Relaxed structures: amorphous As24Ge11.5Si10Se54.5

A learned potential made each cell by melting and quenching, and set its density. DFT then relaxed only the atoms.

A cell of the glass (As20Ge9Se44Si8), relaxed in r2SCAN-D3:
81
Lattice="13.5476 0 0 0 13.5476 0 0 0 13.5476" pbc="T T T"
Se 5.538 3.961 0.135
As 4.024 8.801 0.078
As 6.526 0.98 0.242
Se 0.64 10.638 0.405
Se 5.998 7.621 0.799
Ge 3.561 2.717 0.894
As 4.306 0.332 1.198
Se 0.482 0.568 1.177
Ge 2.539 6.437 1.539
Se 11.699 8.07 1.894
Se 9.582 2.343 2.09
Se 0.813 5.057 2.134
Se 2.665 8.709 2.126
Si 7.391 11.646 2.067
Si 5.976 4.51 2.254
Se 7.905 5.747 2.331
Si 7.488 1.394 2.386
Se 8.753 9.881 2.381
Se 5.25 10.9 2.42
Ge 6.599 8.946 2.697
Ge 2.514 3.498 3.123
Si 9.331 4.243 3.267
Se 4.145 5.515 3.262
Se 11.358 5.236 3.476
Ge 13.289 9.307 3.483
Se 12.441 11.685 3.599
Se 6.095 2.709 3.673
Se 7.858 13.156 3.709
As 6.511 7.868 4.934
Se 2.289 10.68 5.046
Se 8.874 7.811 5.28
Se 8.839 3.984 5.561
Ge 11.342 4.229 5.613
Si 11.973 11.14 5.725
Se 2.658 0.678 5.835
Se 11.858 1.924 5.753
Se 12.315 8.89 5.891
As 5.76 10.075 5.863
As 9.472 1.562 6.065
As 3.546 8.93 6.092
Se 9.846 11.579 6.404
Si 1.92 12.202 6.718
Se 4.533 3.833 7.016
Se 12.551 5.521 7.128
Ge 9.76 9.149 7.21
Se 6.27 0.237 7.28
Se 13.257 12.337 7.287
Ge 4.225 1.517 7.391
As 7.016 9.481 7.869
As 5.86 7.309 8.106
As 0.16 3.631 8.202
As 9.324 2.563 8.337
As 2.65 9.331 8.375
Se 3.149 11.7 8.585
Si 7.573 1.091 8.966
As 11.22 1.311 9.284
As 3.8 4.097 9.337
Se 1.65 5.196 9.276
Se 7.561 6.103 9.262
Se 3.361 1.713 9.593
As 4.425 8.412 9.888
As 5.904 10.391 9.892
Se 8.562 12.864 10.047
Se 12.376 3.252 10.153
Se 6.458 2.205 10.619
As 10.768 8.201 10.918
As 9.959 0.747 11.346
Se 7.608 9.467 11.307
Se 0.131 13.299 11.319
Se 8.56 2.809 11.523
As 7.27 7.065 11.458
Se 12.898 7.463 11.789
Se 9.475 6.669 12.297
Se 10.759 10.23 12.27
Se 2.193 2.91 12.463
Se 3.471 12.943 12.7
Si 1.61 0.718 12.752
Se 3.041 6.706 12.805
As 12.75 12.49 13.436
Ge 12.455 9.068 13.505
Se 7.695 12.436 13.534

A cell of the glass (As18Ge9Se42Si8), relaxed in r2SCAN-D3:
77
Lattice="13.3221 0 0 0 13.3221 0 0 0 13.3221" pbc="T T T"
Se 11.593 4.901 0.446
Se 1.065 2.467 0.535
As 13.249 0.389 1.021
As 6.295 5.493 1.185
Se 8.549 6.555 1.174
Se 10.928 9.6 1.287
Se 7.463 10.09 1.343
Se 9.56 13.077 1.311
Se 3.934 0.661 1.493
Se 1.725 10.898 1.848
As 5.959 12.692 2.12
Se 3.585 4.028 2.248
Si 9.389 10.975 2.245
As 11.356 0.809 2.612
Se 5.257 7.156 2.644
Se 1.451 7.552 2.601
As 1.228 13.055 3.031
Si 4.521 2.156 3.093
Se 6.824 2.05 3.194
Ge 3.487 9.854 3.432
As 0.425 4.622 3.536
As 0.361 9.605 3.512
As 10.093 3.787 3.761
As 11.518 5.759 3.782
Se 12.408 12.382 3.911
Se 5.301 11.582 3.976
As 4.194 5.476 4.072
Se 9.348 11.057 4.515
As 1.848 6.388 4.646
As 8.042 4.949 4.67
Ge 9.038 0.218 4.838
Se 0.278 2.707 4.99
Se 4.065 1.97 5.325
Se 1.843 10.208 5.279
Si 6.371 1.848 5.491
Ge 11.304 2.874 5.711
Se 8.859 6.856 5.883
Si 11.031 6.123 6.054
Se 12.471 7.844 6.411
Se 7.04 13.244 6.398
Se 10.684 0.834 6.646
Se 7.512 3.507 6.556
Se 11.271 4.424 7.53
Se 12.27 11.012 7.757
As 9.89 11.276 7.829
Si 11.755 8.874 8.315
Se 9.515 9.036 8.687
Se 0.266 0.778 8.793
Se 2.666 6.561 9.028
Se 2.148 10.069 9.003
Se 4.129 13.294 9.01
Se 9.806 12.877 9.739
Se 6.596 10.655 9.886
Si 1.491 8.179 10.106
Se 12.534 7.938 10.226
As 2.172 0.661 10.297
Se 0.323 4.275 10.436
As 5.834 5.24 10.463
Ge 12.084 13.284 10.47
Se 4.253 3.434 10.659
As 7.8 3.733 10.679
Se 9.422 5.535 10.78
Ge 1.825 11.625 10.806
Si 5.227 12.236 10.763
Ge 2.527 5.036 10.869
Ge 8.232 11.509 11.554
Se 12.949 11.427 11.699
Se 11.135 1.673 11.875
Se 6.702 0.102 12.024
Se 3.689 11.43 12.289
Ge 12.757 3.302 12.387
Se 1.879 8.207 12.379
As 5.454 6.703 12.475
Se 8.117 3.194 13.03
Si 9.464 5.037 13.001
As 3.054 6.221 12.955
Ge 9.074 9.06 13.059

A cell of the glass (As20Ge9Se44Si8), relaxed in r2SCAN-D3:
81
Lattice="13.5476 0 0 0 13.5476 0 0 0 13.5476" pbc="T T T"
Se 1.776 6.758 0.374
Ge 9.517 3.043 0.537
As 10.755 13.519 0.689
As 3.627 3.368 0.776
Se 7.207 2.923 1.049
Se 9.115 8.54 1.105
Ge 10.27 6.519 1.64
Se 3.916 9.83 1.701
Se 8.675 12.74 1.696
Se 13.542 4.257 1.917
Se 5.959 6.717 1.948
As 1.561 9.982 1.98
Se 1.048 12.338 2.033
Ge 3.168 13.398 1.995
Si 0.469 6.457 2.227
Se 10.848 1.844 2.378
Se 2.468 2.056 2.419
Se 12.148 7.735 2.426
Ge 7.103 4.781 2.603
Se 9.343 5.199 3.408
Si 9.246 0.463 3.486
Se 6.911 10.087 3.667
Si 4.689 10.603 3.716
Se 4.574 12.887 3.819
Se 1.586 6.885 4.155
Se 5.537 4.123 4.271
As 5.028 6.486 4.269
Ge 1.432 9.329 4.385
Se 7.673 1.629 4.591
Se 10.256 12.943 5.216
Se 3.635 9.607 5.451
As 2.446 4.252 5.646
Se 13.247 10.137 5.6
Se 6.935 6.785 5.716
Se 9.621 9.27 5.657
As 1.706 0.764 5.782
Se 11.907 6.435 5.852
As 7.176 9.173 5.926
Si 8.442 0.304 6.319
Se 3.451 2.262 6.397
Se 11.857 2.93 6.484
Se 6.798 12.398 6.961
As 10.116 7.444 7.093
Se 2.541 12.65 7.295
Ge 0.039 1.595 7.429
Ge 1.273 4.707 7.745
As 12.309 4.957 7.693
Se 12.434 13.216 8.24
Se 8.877 1.303 8.314
As 11.912 8.739 8.359
As 4.927 8.248 8.514
Se 4.937 4.528 8.554
Se 0.92 9.967 8.715
Si 0.865 12.276 8.787
Si 7.128 13.47 8.966
Se 1.079 2.785 9.195
Se 7.235 8.486 9.234
Se 1.767 6.509 9.327
Se 5.167 1.004 9.377
Se 10.489 10.31 9.459
Si 4.016 6.341 9.63
As 4.147 10.278 9.766
Si 5.782 4.239 10.647
Se 8.048 4.758 10.607
Ge 6.417 10.228 10.72
Se 7.806 12.206 10.734
As 11.231 8.473 10.761
Se 1.285 12.619 11.022
Ge 1.098 10.244 11.089
As 5.805 1.996 11.499
Se 3.193 9.307 11.746
Se 4.612 5.833 11.817
Se 12.875 9.303 12.335
Se 10.078 1.402 12.449
As 3.519 1.694 12.442
As 8.484 8.246 12.357
As 8.021 5.799 12.749
As 6.504 9.416 12.976
As 10.401 5.168 13.156
As 1.418 4.416 13.492
Se 4.394 13.273 13.533

A cell of the glass (As18Ge9Se43Si8), relaxed in r2SCAN-D3:
78
Lattice="13.385 0 0 0 13.385 0 0 0 13.385" pbc="T T T"
Se 13.078 9.741 0.361
Ge 4.47 7.449 0.515
Se 7.654 4.566 0.793
Se 11.742 0.178 0.985
Se 9.375 10.434 1.012
Se 11.381 5.51 1.301
Se 6.623 7.95 1.332
Se 6.622 1.554 1.769
As 2.38 11.368 1.947
Se 2.867 7.052 2.282
Ge 9.346 5.073 2.39
Se 2.967 1.352 2.547
Se 4.752 11.551 2.552
As 7.813 13.124 2.876
Si 5.417 0.248 3.14
Se 0.757 4.559 3.053
As 1.322 13.142 3.339
Se 9.132 6.959 3.854
Ge 2.474 3.222 3.979
As 2.358 9.943 4.003
Se 0.081 9.116 4.08
Se 11.173 2.12 4.179
As 9.163 3.354 4.155
Se 4.593 4.27 4.216
Se 10.939 11.774 4.187
Si 3.809 6.415 4.299
Ge 12.865 3.658 4.858
Ge 7.615 0.28 5.284
Se 5.335 0.961 5.312
Se 5.49 7.624 5.304
As 2.409 12.082 5.296
Si 12.457 10.602 5.435
Ge 9.706 5.346 5.502
Se 1.285 2.469 5.899
Se 2.22 6.586 5.953
Se 7.641 11.371 6.075
Si 9.876 11.552 6.197
Se 11.958 5.352 6.265
Se 0.538 11.78 6.729
As 8.942 1.606 6.986
Se 10.999 9.743 7.013
Si 4.087 7.277 7.099
Se 8.218 5.831 7.268
Se 10.502 13.293 7.57
As 3.428 9.313 8.156
Se 4.243 13.177 8.305
Se 4.992 5.928 8.719
Se 7.486 1.465 8.901
As 9.573 4.919 9.052
Se 5.586 9.787 9.201
Se 0.9 1.306 9.403
As 10.493 7.169 9.523
Se 1.465 4.995 9.735
Se 2.206 8.237 9.885
Si 2.908 0.458 10.016
Si 4.771 11.759 10.011
As 8.206 12.791 9.952
Se 8.925 8.878 10.19
Si 3.302 6.242 10.258
Se 11.369 0.843 10.722
Se 7.864 4.436 10.686
Ge 1.647 3 10.947
Se 2.777 11.845 11.135
Se 3.824 2.139 11.28
Se 11.922 6.469 11.328
Ge 6.864 8.112 11.355
Se 6.282 12.645 11.462
As 11.954 10.441 11.747
As 9.309 0.527 11.904
Se 3.958 5.58 12.375
As 8.503 5.97 12.425
As 13.076 0.666 12.455
As 10.698 4.748 12.512
Se 0.286 2.999 12.886
Se 4.052 9.507 12.916
Ge 10.458 12.024 12.995
As 6.529 9.912 13.204
As 10.915 8.831 13.285

A cell of the glass (As20Ge10Se45Si8), relaxed in r2SCAN-D3:
83
Lattice="13.6576 0 0 0 13.6576 0 0 0 13.6576" pbc="T T T"
Se 0.484 1.204 0.186
Se 2.635 7.706 0.157
As 10.334 13.515 0.175
Se 6.615 8.327 0.387
Se 6.465 12.077 0.439
Si 1.778 2.966 0.819
Se 9.404 5.455 0.91
Se 10.567 1.87 1.401
Ge 4.805 7.481 1.542
Se 2.571 11.903 1.517
Se 0.632 4.723 1.727
Si 1.616 0.271 1.913
Se 4.996 5.214 2.174
Se 3.136 1.937 2.333
Se 9.826 11.858 2.354
Ge 7.625 12.402 2.48
Se 13.518 9.757 2.58
Se 7.287 1.075 3.095
Se 4.046 8.8 3.322
Si 1.254 11.395 3.318
Se 0.201 13.412 3.628
As 10.523 8.135 3.794
Ge 8.108 5.808 4.065
As 2.449 7.204 4.181
As 3.876 5.191 4.291
Se 6.115 11.674 4.261
As 5.703 0.293 4.619
As 12.818 8.856 4.704
Se 10.083 1.282 5.069
Se 7.017 3.756 5.123
Se 10.348 6.138 5.124
Se 9.141 9.635 5.058
Se 2.48 10.864 5.167
Se 6.732 7.653 5.433
Se 12.239 10.962 5.756
Se 13.191 3.706 6.128
As 5.174 6.015 6.312
Ge 8.411 2.357 6.394
As 1.26 2.05 6.622
As 3.153 7.466 6.598
Ge 11.437 2.252 6.72
As 1.323 12.34 6.712
As 3.22 3.614 6.852
Ge 8.702 8.182 6.995
Se 3.486 13.487 7.2
As 6.98 0.537 7.347
Se 8.51 12.398 7.282
Se 1.928 5.576 7.437
Se 9.828 3.616 7.825
Se 12.688 7.794 7.751
Si 12.743 10.079 7.798
Se 5.016 10.164 7.858
Ge 7.459 10.276 8.004
Se 12.293 0.529 8.107
Se 1.113 10.794 8.562
As 0.311 2.087 8.932
Se 4.074 3.037 9.057
Se 11.004 10.486 9.25
Si 3.49 0.844 9.261
As 11.352 8.14 9.749
As 6.963 1.336 9.816
Si 5.224 9.547 10.024
Se 1.525 0.516 10.323
Se 4.8 7.272 10.434
Se 1.2 7.379 10.528
Se 7.335 10.161 10.467
Se 5.122 13.643 10.624
As 8.628 13.364 10.689
As 10.623 1.004 11.329
As 9.7 3.246 11.257
Se 8.823 7.006 11.445
As 13.111 8.775 11.486
Se 3.597 10.386 11.451
Se 11.737 4.555 11.57
Si 3.068 8.191 11.575
Se 2.682 3.952 12.629
Si 10.54 6.176 12.635
Ge 7.2 6.084 13.111
Ge 7.963 13.635 13.053
As 1.122 5.681 13.232
Se 7.033 2.195 13.439
Se 12.096 7.681 13.421
Ge 9.216 3.145 13.627

A cell of the glass (As20Ge9Se44Si8), relaxed in r2SCAN-D3:
81
Lattice="13.5476 0 0 0 13.5476 0 0 0 13.5476" pbc="T T T"
Se 3.793 10.654 0.184
Se 6.859 2.335 0.395
As 0.863 8.023 0.643
As 8.48 4.044 0.775
Se 6.791 6.028 0.809
Se 13.042 2.1 0.962
Ge 11.284 11.918 0.992
Si 9.669 9.441 1.741
Se 10.462 0.479 1.821
Ge 13.313 4.349 2.025
Se 10.166 7.222 2.025
Se 2.878 8.096 1.962
Se 2.286 4.107 2.337
Se 7.465 9.48 2.363
Ge 7.335 1.656 2.634
Ge 7.867 7.155 2.764
Se 11.234 10.549 2.955
Se 8.532 13.202 2.977
Se 8.751 3.539 3.1
Se 1.722 0.747 3.32
Se 1.159 10.902 3.718
Se 5.291 1.352 3.806
Se 13.514 7.341 3.9
Se 5.263 5.255 3.955
As 2.345 6.909 4.023
Si 1.726 2.884 4.112
Se 13.012 3.407 4.533
As 7.238 6.252 4.89
Si 1.164 12.813 4.955
Si 5.103 3.256 5.089
Ge 12.982 5.697 5.466
Se 3.189 8.432 5.786
Si 1.768 10.183 5.805
Se 12.696 13.329 5.873
Se 2.96 3.156 6.007
Se 7.911 9.203 6.143
Se 10.792 6.185 6.194
Ge 5.784 10.814 6.256
Se 2.664 12.179 6.573
Se 6.549 3.091 6.834
Se 7.178 12.837 6.915
As 9.014 11.425 6.978
Se 13.511 9.63 7.108
Se 0.503 5.649 7.57
As 12.432 11.713 7.676
Se 5.515 6.391 7.847
Si 11.857 5.852 8.194
As 8.49 8.342 8.345
Se 4.952 10.209 8.517
Ge 5.12 3.065 8.769
Se 3.73 1.109 8.899
As 13.168 1.373 9.158
Se 10.95 3.989 9.155
As 3.936 5.259 9.205
Ge 6.146 8.292 9.163
Se 9.147 10.466 9.242
As 0.48 12.559 9.426
Se 11.632 7.364 9.894
As 11.091 0.34 10.058
Se 6.675 2.415 10.457
Se 2.673 8.477 10.636
Ge 5.085 0.686 10.8
Si 10.722 5.484 10.854
Se 8.448 5.506 11.101
As 12.223 11.906 11.088
Se 0.594 2.27 11.154
Se 6.247 12.234 11.279
As 5.052 5.484 11.415
As 5.622 7.899 11.589
As 2.521 10.644 11.709
Se 10.386 1.784 11.794
As 1.456 6.874 11.997
Si 12.346 2.767 12.47
As 7.902 7.344 12.554
As 0.371 9.944 12.667
Se 3.78 0.705 12.772
Se 11.844 5.013 12.781
Se 3.172 5.393 12.848
Se 9.846 10.475 13.251
As 13.405 12.316 13.295
As 5.309 12.51 13.487
